Relaxed surfaces of BiCoO3 (Pnma)

Miller indices refer to the conventional cell with roughly a = 5.5 Å, b = 7.6 Å, c = 5.4 Å. A slab's termination, or an adsorbate's site, needn't be the most stable one. Unless it was free, the lattice is the bulk crystal's, which may come from another functional.

A (121) slab (12 Bi, 12 Co and 36 O atoms, net moment 2 μB), relaxed in r2SCAN+U with the first 18 atoms held:
60
Lattice="7.7206 0 0 -0.1973 11.0547 0 0 0 22.4477" pbc="T T F"
O 7.111 9.91 6.117
O 3.729 1.895 6.208
O 4.029 7.681 6.215
O 7.508 4.114 6.258
O 2.185 5.466 6.619
Bi 1.81 3.312 7.047
Co 3.856 5.939 7.141
Co 3.885 0.449 7.203
Bi 5.622 3.041 7.165
Co -0.053 5.671 7.234
Bi 5.83 8.463 7.207
Co 0.059 0.085 7.287
O 5.929 0.894 7.417
Bi 2.221 8.506 7.369
O 5.661 5.734 7.478
O 1.863 10.754 7.502
O 0.246 7.303 8.101
O 4.223 9.665 8.177
O 0.585 1.698 8.428
O 3.455 3.971 8.468
O 0.631 4.465 8.722
O 3.348 6.947 8.756
O 3.694 1.206 9.03
O 7.25 9.997 8.963
O 5.916 3.041 9.323
Bi 1.855 0.244 9.733
O 1.967 8.999 9.656
Bi 5.733 0.315 9.792
Co 0.06 8.399 9.874
Co 0.107 2.925 9.962
Co 3.962 2.943 10.005
Bi 2.199 5.479 10.017
Co 3.889 8.461 9.991
Bi 6.088 5.578 10.239
O 5.837 7.976 10.374
O 1.973 2.934 10.668
O 4.225 4.732 10.958
O 0.573 6.981 10.991
O 7.265 1.438 11.153
O 4.371 9.984 11.234
O 7.309 4.148 11.435
O 4.399 2.003 11.57
O 3.618 7.298 12.041
O -0.051 9.716 12.012
O 2.273 0.471 12.43
O 6.072 6.182 12.499
Bi 5.608 8.428 12.533
O 1.892 5.072 12.633
Co 4.087 0.062 12.748
Co 0.197 0.379 12.666
Co 0.276 5.924 12.66
Bi 1.913 8.604 12.704
Bi 2.286 2.779 12.838
Co 3.957 5.514 12.753
Bi 6.08 2.724 12.877
O 5.77 0.503 13.286
O 0.377 1.932 13.644
O 4.258 4.152 13.772
O 0.678 7.385 13.8
O 3.429 9.539 13.825
